Relaxed point defects in Cs2BaSiO4 (C2/m)

Each is one defect in a periodic cell, named by the atoms that it adds and removes. Nearby atoms may have rearranged, and its site needn't be the most stable one. Unless it was free, the lattice is the bulk crystal's, which may come from another functional.

One interstitial O atom (Ba2Cs4O9Si2), relaxed in LDA with the lattice free:
17
Lattice="0.0821 -9.6764 0.0356 -3.8363 -14.4813 0.0407 -7.3404 -28.9322 -8.2199" pbc="T T T"
Cs -7.388 -36.462 -8.164
O -9.597 -38.61 -7.673
Cs -8.67 -43.295 -6.063
Si -9.184 -38.744 -6.143
O -7.605 -38.551 -5.837
O -5.612 -31.414 -5.793
O -5.908 -25.577 -5.42
O -6 -32.694 -5.196
Ba -3.686 -22.11 -4.085
Ba -3.661 -16.33 -4.108
O -5.188 -27.593 -2.911
O -5.3 -20.628 -2.706
O -3.597 -14.399 -2.4
Cs -2.512 -19.283 -2.107
Si -1.961 -14.392 -2.107
O -1.645 -14.257 -0.533
Cs -3.812 -16.495 -0.055
